Relaxed surfaces of ZnAl2GeN4 (I-42m)

Miller indices refer to the conventional cell with roughly a = 4.5 Å, c = 8.8 Å. A slab's termination, or an adsorbate's site, needn't be the most stable one. Unless it was free, the lattice is the bulk crystal's, which may come from another functional.

A (102) slab (10 Al, 5 Ge, 20 N and 5 Zn atoms), relaxed in RPBE:
40
Lattice="4.5351 0 0 0 12.684 0 0 0 20.4666" pbc="T T F"
N 0.918 4.769 6.875
N 1.197 1.699 7.013
Zn 0.238 0.04 7.111
N 1.116 10.976 7.066
N 1.052 7.874 7.166
Al 0.167 3.139 7.256
Ge 0.17 6.301 7.345
Al 0.162 9.473 7.341
N 3.268 9.479 8.54
Al 2.225 1.546 8.551
N 3.412 3.062 8.649
Zn 2.223 4.708 8.624
Ge 2.222 11.087 8.554
N 3.416 6.384 8.691
Al 2.249 7.882 8.675
N 3.293 12.632 8.661
N 1.024 1.531 10.14
Al 4.501 12.618 10.143
Ge 4.493 3.099 10.233
Zn 4.52 9.441 10.233
N 1.187 11.126 10.199
N 1.024 4.666 10.326
Al 4.501 6.264 10.324
N 1.187 7.756 10.268
Zn 2.223 1.49 11.843
N 3.412 3.136 11.818
N 3.293 6.25 11.806
Al 2.249 11 11.791
N 3.416 12.498 11.775
Al 2.225 4.652 11.915
Ge 2.222 7.795 11.912
N 3.268 9.403 11.927
Al 0.162 9.409 13.126
Ge 0.17 12.581 13.122
Al 0.167 3.059 13.211
N 1.052 11.008 13.301
Zn 0.238 6.158 13.355
N 1.116 7.906 13.401
N 1.197 4.499 13.453
N 0.918 1.429 13.591

A (102) slab with H added as an adsorbate (20 Al, 10 Ge, 1 H, 40 N and 10 Zn atoms, net moment 1 μB), relaxed in RPBE with the first 48 atoms held:
81
Lattice="9.0703 0 0 0 12.684 0 0 0 20.4666" pbc="T T F"
N 0.918 4.769 5.625
N 5.453 4.769 5.625
N 1.197 1.699 5.763
N 5.732 1.699 5.763
N 1.116 10.976 5.816
N 5.651 10.976 5.816
Zn 0.238 0.04 5.861
Zn 4.773 0.04 5.861
N 1.052 7.874 5.916
N 5.587 7.874 5.916
Al 0.167 3.139 6.006
Al 4.702 3.139 6.006
Ge 0.17 6.301 6.095
Ge 4.705 6.301 6.095
Al 0.162 9.473 6.091
Al 4.697 9.473 6.091
Al 2.225 1.546 7.301
Al 6.76 1.546 7.301
N 3.268 9.479 7.29
N 7.803 9.479 7.29
Ge 2.222 11.087 7.304
Ge 6.758 11.087 7.304
N 3.412 3.062 7.399
N 7.947 3.062 7.399
Zn 2.223 4.708 7.374
Zn 6.758 4.708 7.374
N 3.416 6.384 7.441
N 7.951 6.384 7.441
Al 2.249 7.882 7.425
Al 6.784 7.882 7.425
N 3.293 12.632 7.411
N 7.828 12.632 7.411
N 1.024 1.531 8.89
N 5.56 1.531 8.89
N 1.187 11.126 8.949
N 5.722 11.126 8.949
Al 4.501 12.618 8.893
Al 9.036 12.618 8.893
Ge 4.493 3.099 8.983
Ge 9.028 3.099 8.983
N 1.187 7.756 9.018
N 5.722 7.756 9.018
Zn 4.52 9.441 8.983
Zn 9.055 9.441 8.983
N 1.024 4.666 9.076
N 5.56 4.666 9.076
Al 4.501 6.264 9.074
Al 9.036 6.264 9.074
N 7.811 6.244 10.547
Al 6.812 11.027 10.543
N 3.423 12.503 10.518
N 7.985 12.494 10.515
Zn 2.18 1.448 10.635
Zn 6.791 1.433 10.577
N 3.406 3.141 10.574
N 7.946 3.161 10.561
Al 2.259 4.652 10.577
N 3.286 6.247 10.563
Al 2.218 11.03 10.565
Al 6.74 4.648 10.653
Ge 2.225 7.813 10.659
Ge 6.753 7.825 10.655
N 3.263 9.407 10.668
N 7.816 9.398 10.685
Al 0.123 2.943 11.93
Al 4.733 3.03 11.932
Al 0.189 9.435 11.896
Al 4.69 9.42 11.869
Ge 4.705 12.571 11.864
Zn 0.12 6.25 12.036
N 5.587 11.004 12.046
Zn 4.801 6.165 12.101
N 5.646 7.911 12.147
N 1.075 11.006 12.052
N 1.108 4.512 12.165
N 5.73 4.494 12.207
N 1.122 7.893 12.164
Ge 9.044 12.525 12.19
N 0.96 1.41 12.299
N 5.464 1.416 12.337
H 1.678 4.496 13.017

A (102) slab with H added as an adsorbate (20 Al, 10 Ge, 1 H, 40 N and 10 Zn atoms, net moment 1 μB), relaxed in RPBE with the first 48 atoms held:
81
Lattice="9.0703 0 0 0 12.684 0 0 0 20.4666" pbc="T T F"
N 0.918 4.769 5.625
N 5.453 4.769 5.625
N 1.197 1.699 5.763
N 5.732 1.699 5.763
N 1.116 10.976 5.816
N 5.651 10.976 5.816
Zn 0.238 0.04 5.861
Zn 4.773 0.04 5.861
N 1.052 7.874 5.916
N 5.587 7.874 5.916
Al 0.167 3.139 6.006
Al 4.702 3.139 6.006
Ge 0.17 6.301 6.095
Ge 4.705 6.301 6.095
Al 0.162 9.473 6.091
Al 4.697 9.473 6.091
Al 2.225 1.546 7.301
Al 6.76 1.546 7.301
N 3.268 9.479 7.29
N 7.803 9.479 7.29
Ge 2.222 11.087 7.304
Ge 6.758 11.087 7.304
N 3.412 3.062 7.399
N 7.947 3.062 7.399
Zn 2.223 4.708 7.374
Zn 6.758 4.708 7.374
N 3.416 6.384 7.441
N 7.951 6.384 7.441
Al 2.249 7.882 7.425
Al 6.784 7.882 7.425
N 3.293 12.632 7.411
N 7.828 12.632 7.411
N 1.024 1.531 8.89
N 5.56 1.531 8.89
N 1.187 11.126 8.949
N 5.722 11.126 8.949
Al 4.501 12.618 8.893
Al 9.036 12.618 8.893
Ge 4.493 3.099 8.983
Ge 9.028 3.099 8.983
N 1.187 7.756 9.018
N 5.722 7.756 9.018
Zn 4.52 9.441 8.983
Zn 9.055 9.441 8.983
N 1.024 4.666 9.076
N 5.56 4.666 9.076
Al 4.501 6.264 9.074
Al 9.036 6.264 9.074
Al 6.804 11.044 10.535
N 3.427 12.497 10.516
N 7.987 12.488 10.513
Zn 2.181 1.464 10.633
Zn 6.802 1.455 10.591
N 3.416 3.141 10.561
N 7.961 3.147 10.574
N 3.293 6.253 10.566
N 7.815 6.263 10.552
Ge 2.273 7.802 10.576
Al 2.213 11.047 10.57
Al 2.226 4.636 10.663
Al 6.755 4.629 10.655
Ge 6.737 7.808 10.657
N 3.25 9.407 10.694
N 7.797 9.391 10.668
Al 4.713 9.438 11.861
Al 0.117 9.51 11.869
Ge 4.702 12.595 11.868
Al 0.21 3.021 11.966
Al 4.701 3.049 11.952
Zn 0.11 6.044 12.038
N 5.593 11.021 12.04
Zn 4.811 6.152 12.12
N 1.034 7.888 12.119
N 1.08 11.006 12.07
N 1.206 4.511 12.216
N 5.736 4.495 12.201
N 5.638 7.917 12.155
Ge 9.042 12.559 12.19
N 0.964 1.41 12.279
N 5.455 1.434 12.348
H 1.644 7.922 12.943

A (102) slab (20 Al, 10 Ge, 40 N and 10 Zn atoms), relaxed in RPBE with the first 48 atoms held:
80
Lattice="9.0703 0 0 0 12.684 0 0 0 20.4666" pbc="T T F"
N 0.918 4.769 5.625
N 5.453 4.769 5.625
N 1.197 1.699 5.763
N 5.732 1.699 5.763
N 1.116 10.976 5.816
N 5.651 10.976 5.816
Zn 0.238 0.04 5.861
Zn 4.773 0.04 5.861
N 1.052 7.874 5.916
N 5.587 7.874 5.916
Al 0.167 3.139 6.006
Al 4.702 3.139 6.006
Ge 0.17 6.301 6.095
Ge 4.705 6.301 6.095
Al 0.162 9.473 6.091
Al 4.697 9.473 6.091
Al 2.225 1.546 7.301
Al 6.76 1.546 7.301
N 3.268 9.479 7.29
N 7.803 9.479 7.29
Ge 2.222 11.087 7.304
Ge 6.758 11.087 7.304
N 3.412 3.062 7.399
N 7.947 3.062 7.399
Zn 2.223 4.708 7.374
Zn 6.758 4.708 7.374
N 3.416 6.384 7.441
N 7.951 6.384 7.441
Al 2.249 7.882 7.425
Al 6.784 7.882 7.425
N 3.293 12.632 7.411
N 7.828 12.632 7.411
N 1.024 1.531 8.89
N 5.56 1.531 8.89
N 1.187 11.126 8.949
N 5.722 11.126 8.949
Al 4.501 12.618 8.893
Al 9.036 12.618 8.893
Ge 4.493 3.099 8.983
Ge 9.028 3.099 8.983
N 1.187 7.756 9.018
N 5.722 7.756 9.018
Zn 4.52 9.441 8.983
Zn 9.055 9.441 8.983
N 1.024 4.666 9.076
N 5.56 4.666 9.076
Al 4.501 6.264 9.074
Al 9.036 6.264 9.074
Al 2.249 11.002 10.542
Al 6.782 11 10.543
N 3.415 12.5 10.526
N 7.948 12.499 10.525
Zn 2.222 1.492 10.593
Zn 6.756 1.491 10.593
N 3.412 3.137 10.568
N 7.948 3.136 10.569
N 3.293 6.25 10.556
N 7.828 6.25 10.555
Al 2.224 4.653 10.666
Al 6.76 4.652 10.665
Ge 2.223 7.796 10.662
Ge 6.757 7.796 10.662
N 3.267 9.403 10.677
N 7.803 9.403 10.678
Al 0.164 9.409 11.876
Al 4.697 9.409 11.877
Ge 0.167 12.581 11.873
Ge 4.702 12.581 11.875
Al 0.167 3.062 11.962
Al 4.701 3.061 11.961
Zn 0.237 6.155 12.104
Zn 4.774 6.157 12.105
N 1.052 11.009 12.051
N 5.585 11.009 12.053
N 1.201 4.499 12.208
N 5.733 4.499 12.203
N 1.115 7.904 12.151
N 5.65 7.906 12.151
N 0.915 1.43 12.343
N 5.45 1.43 12.342

A (110) slab (8 Al, 4 Ge, 16 N and 4 Zn atoms), relaxed in r2SCAN with the first 16 atoms held:
32
Lattice="5.3836 0 0 -1.6861 5.1128 0 0 0 25.0868" pbc="T T F"
Zn 0 0 10.125
N 1.91 0.695 10.125
Ge 1.849 2.556 10.125
N 3.636 3.082 10.125
N 0.925 3.225 11.597
Al 2.692 0 11.702
Al -0.843 2.556 11.702
N 4.46 0.668 11.807
Ge 0 0 13.28
N 1.787 0.525 13.28
Zn 1.849 2.556 13.28
N 3.758 3.251 13.28
N 4.46 0.668 14.752
Al 2.692 0 14.857
Al -0.843 2.556 14.857
N 0.925 3.225 14.962
N 1.768 0.574 6.996
N 3.706 3.254 6.996
Zn 1.977 2.464 7.108
Ge -1.517 4.99 7.203
N 4.425 0.693 8.401
Al -0.84 2.564 8.511
Al 0.999 5.108 8.511
N 0.91 3.235 8.654
N 1.886 0.693 16.442
N 3.63 3.105 16.442
Zn 5.372 0.009 16.537
Ge 1.853 2.553 16.463
Al -0.701 2.404 17.824
Al 1.195 5.026 17.824
N 0.912 3.234 17.917
N 4.419 0.698 18.204

A (102) slab (14 Al, 7 Ge, 28 N and 7 Zn atoms), relaxed in r2SCAN:
56
Lattice="4.4616 0 0 0 12.4799 0 0 0 23.4719" pbc="T T F"
N 0.917 4.684 6.9
N 1.192 1.656 7.023
N 1.028 7.753 7.149
N 1.111 10.816 7.089
Zn 0.215 0.041 7.157
Al 0.166 3.069 7.23
Ge 0.171 6.202 7.305
Al 0.158 9.34 7.309
Al 2.21 1.513 8.533
N 3.228 9.332 8.512
Ge 2.202 10.915 8.548
N 3.378 3.013 8.625
Zn 2.204 4.619 8.566
N 3.364 6.279 8.628
Al 2.223 7.766 8.614
N 3.264 12.424 8.669
N 1.032 1.507 10.087
Ge 4.44 3.031 10.186
Al 4.437 6.156 10.222
N 1.158 7.638 10.19
Zn 4.447 9.318 10.189
N 1.182 10.939 10.155
Al 4.443 12.413 10.16
N 1.017 4.589 10.257
Zn 2.201 1.455 11.736
N 3.402 3.101 11.726
Al 2.204 4.556 11.744
N 3.237 6.153 11.666
Ge 2.199 7.695 11.736
Al 2.204 10.833 11.728
N 3.402 12.289 11.746
N 3.237 9.237 11.806
Al 4.437 9.233 13.25
N 1.017 10.8 13.215
Al 4.443 2.976 13.312
N 1.182 4.45 13.317
Zn 4.447 6.071 13.283
N 1.158 7.752 13.282
Ge 4.44 12.358 13.286
N 1.032 1.402 13.385
N 3.264 2.965 14.803
N 3.364 9.11 14.844
N 3.378 12.376 14.847
Al 2.21 1.396 14.939
Ge 2.202 4.474 14.924
Al 2.223 7.623 14.858
Zn 2.204 10.77 14.906
N 3.228 6.057 14.96
Al 0.158 6.049 16.163
Ge 0.171 9.187 16.167
Al 0.166 12.32 16.242
Zn 0.215 2.868 16.315
N 1.028 7.636 16.323
N 1.192 1.253 16.449
N 1.111 4.573 16.383
N 0.917 10.705 16.572

A (103) slab (20 Al, 10 Ge, 40 N and 10 Zn atoms), relaxed in r2SCAN:
80
Lattice="4.4616 0 0 0 15.9774 0 0 0 26.1218" pbc="T T F"
Ge 0.31 2.178 7.064
N 1.033 3.829 7.374
Al 0.239 5.383 7.829
N 1.176 6.919 7.895
N 2.643 11.254 7.855
Al 2.208 13.07 7.904
N 3.149 14.632 7.854
Zn 2.289 0.38 8.128
Zn 0.448 8.653 8.22
N 3.399 2.066 8.399
N 1.439 10.427 8.578
Al 2.283 3.552 8.732
Al 4.307 11.424 8.891
N 3.285 5.145 8.989
N 0.789 13.048 9.035
Ge 2.298 6.704 9.334
Ge 4.308 14.595 9.289
N 0.957 0.11 9.662
N 3.371 8.203 9.73
Al 4.442 1.696 9.966
Al 2.296 9.727 10.109
N 1.2 3.135 10.282
N 3.424 11.126 10.506
Zn 0.046 4.779 10.636
Zn 2.168 12.731 10.68
N 1.26 6.405 10.91
N 3.357 14.368 10.897
Al 2.176 15.806 11.136
Al 0.042 7.822 11.229
N 3.25 1.39 11.397
N 1.063 9.379 11.51
Ge 2.239 2.895 11.817
Ge 0.015 10.863 11.964
N 3.301 4.385 12.219
N 1.028 12.378 12.284
Al 2.261 5.96 12.444
Al 4.436 13.946 12.397
N 1.164 15.402 12.659
N 3.449 7.396 12.76
Zn 0.004 1.045 13
Zn 2.235 8.997 13.122
N 1.218 2.646 13.362
N 3.395 10.617 13.463
Al 0.03 4.082 13.678
Al 2.205 12.074 13.725
N 3.258 13.641 13.838
N 1.07 5.657 13.903
Ge 2.245 15.157 14.157
Ge 0.008 7.147 14.304
N 3.294 0.663 14.612
N 1.019 8.652 14.725
Al 2.272 2.22 14.892
Al 4.407 10.213 14.986
N 3.491 3.637 15.212
N 1.126 11.651 15.225
Zn 4.398 13.289 15.442
Zn 2.276 5.263 15.486
N 1.193 14.893 15.615
N 3.431 6.907 15.84
Al 0.065 0.315 16.012
Al 2.211 8.346 16.156
N 1.141 1.839 16.392
N 3.187 9.932 16.46
Ge 0.067 3.338 16.788
Ge 2.077 11.424 16.833
N 1.054 4.897 17.133
N 3.02 12.971 17.087
Al 2.077 14.595 17.23
Al 0.052 6.49 17.39
N 3.67 15.592 17.544
N 1.168 7.976 17.723
Zn 2.679 1.389 17.902
Zn 0.058 9.663 17.994
N 3.407 3.123 18.226
Al 4.438 12.949 18.218
Al 2.47 4.659 18.293
N 0.918 11.387 18.268
N 0.412 14.765 18.267
N 3.264 6.213 18.748
Ge 2.541 7.864 19.058

A (110) slab (12 Al, 6 Ge, 24 N and 6 Zn atoms), relaxed in r2SCAN with the first 16 atoms held:
48
Lattice="5.3836 0 0 -1.6861 5.1128 0 0 0 31.3965" pbc="T T F"
Ge 0 0 13.28
N 1.787 0.525 13.28
Zn 1.849 2.556 13.28
N 3.758 3.251 13.28
N 4.46 0.668 14.752
Al 2.692 0 14.857
Al -0.843 2.556 14.857
N 0.925 3.225 14.962
Zn 0 0 16.435
N 1.91 0.695 16.435
Ge 1.849 2.556 16.435
N 3.636 3.082 16.435
N 0.925 3.225 17.907
Al 2.692 0 18.012
Al -0.843 2.556 18.012
N 4.46 0.668 18.117
N 1.769 0.574 7
N 3.707 3.253 7
Zn 1.976 2.464 7.113
Ge -1.516 4.99 7.21
N 4.428 0.691 8.409
Al -0.84 2.562 8.514
Al 1.001 5.108 8.514
N 0.909 3.236 8.657
N 1.91 0.695 10.126
Ge 1.846 2.558 10.128
N 3.635 3.081 10.126
Zn -1.68 5.108 10.143
N 0.923 3.226 11.601
Al 2.689 0.001 11.7
Al 4.539 2.559 11.7
N 4.459 0.669 11.804
Ge 5.378 0.004 19.599
N 1.783 0.524 19.587
Zn 1.85 2.555 19.591
N 3.758 3.255 19.587
N 4.456 0.671 21.073
Al -0.837 2.56 21.152
Al 1.004 5.106 21.152
N 0.939 3.215 21.277
N 1.89 0.685 22.745
N 3.639 3.103 22.745
Ge 1.865 2.545 22.775
Zn 5.375 0.006 22.851
Al -0.694 2.401 24.127
Al 1.2 5.02 24.127
N 0.922 3.227 24.224
N 4.42 0.697 24.511

A (102) slab (22 Al, 11 Ge, 44 N and 11 Zn atoms), relaxed in r2SCAN with the first 26 atoms held:
88
Lattice="4.4616 0 0 0 12.4799 0 0 0 29.7103" pbc="T T F"
N 3.272 9.236 11.823
N 1.041 10.798 13.208
Al 0 2.98 13.296
N 1.19 4.452 13.312
Zn 0 6.1 13.296
N 1.19 7.747 13.279
Al 0 9.22 13.296
Ge 0 12.34 13.296
N 1.041 1.401 13.383
N 3.272 2.963 14.768
N 3.42 12.392 14.839
Al 2.231 1.385 14.855
Ge 2.231 4.505 14.855
N 3.272 6.046 14.942
Al 2.231 7.624 14.855
N 3.42 9.097 14.872
Zn 2.231 10.744 14.855
N 1.041 7.608 16.328
N 1.19 1.262 16.431
Zn 0 2.909 16.415
N 1.19 4.557 16.398
Al 0 6.029 16.415
Ge 0 9.149 16.415
Al 0 12.269 16.415
N 1.041 10.691 16.502
N 3.272 12.253 17.887
N 0.938 4.685 6.899
N 1.213 1.656 7.024
N 1.053 7.754 7.149
N 1.136 10.816 7.09
Zn 0.237 0.039 7.158
Al 0.188 3.07 7.226
Ge 0.194 6.205 7.303
Al 0.182 9.341 7.314
Al 2.233 1.512 8.531
N 3.253 9.333 8.517
N 3.399 3.014 8.621
Zn 2.227 4.622 8.561
N 3.387 6.28 8.625
Al 2.247 7.768 8.616
Ge 2.226 10.914 8.551
N 3.287 12.425 8.671
N 1.053 1.508 10.089
Ge 4.461 3.033 10.179
Al 4.461 6.161 10.222
N 1.184 7.64 10.191
Zn 0.009 9.318 10.204
N 1.208 10.939 10.156
Al 0.005 12.409 10.162
N 1.037 4.589 10.254
Zn 2.227 1.449 11.724
N 3.419 3.103 11.72
Al 2.226 4.565 11.731
N 3.26 6.152 11.659
Ge 2.227 7.7 11.739
Al 2.231 10.825 11.729
N 3.426 12.289 11.749
Ge 2.227 1.309 17.971
Al 2.226 4.444 17.979
N 3.419 5.906 17.991
Zn 2.227 7.56 17.986
N 3.426 9.2 17.961
Al 2.231 10.664 17.981
N 3.26 2.857 18.051
N 1.184 1.369 19.519
Al 4.461 2.848 19.488
N 1.037 4.42 19.456
Ge 4.461 5.976 19.531
Al 0.005 9.079 19.548
Zn 0.009 12.171 19.507
N 1.053 7.501 19.621
N 1.208 10.55 19.554
N 3.287 9.064 21.039
Al 2.247 1.241 21.094
N 3.387 2.729 21.085
Zn 2.227 4.387 21.149
N 3.399 5.995 21.089
Al 2.233 7.497 21.179
Ge 2.226 10.575 21.16
N 3.253 12.156 21.193
Ge 0.194 2.804 22.407
Al 0.182 12.148 22.397
Al 0.188 5.939 22.484
N 1.053 1.255 22.561
Zn 0.237 8.97 22.552
N 1.136 10.673 22.62
N 1.213 7.354 22.687
N 0.938 4.324 22.811
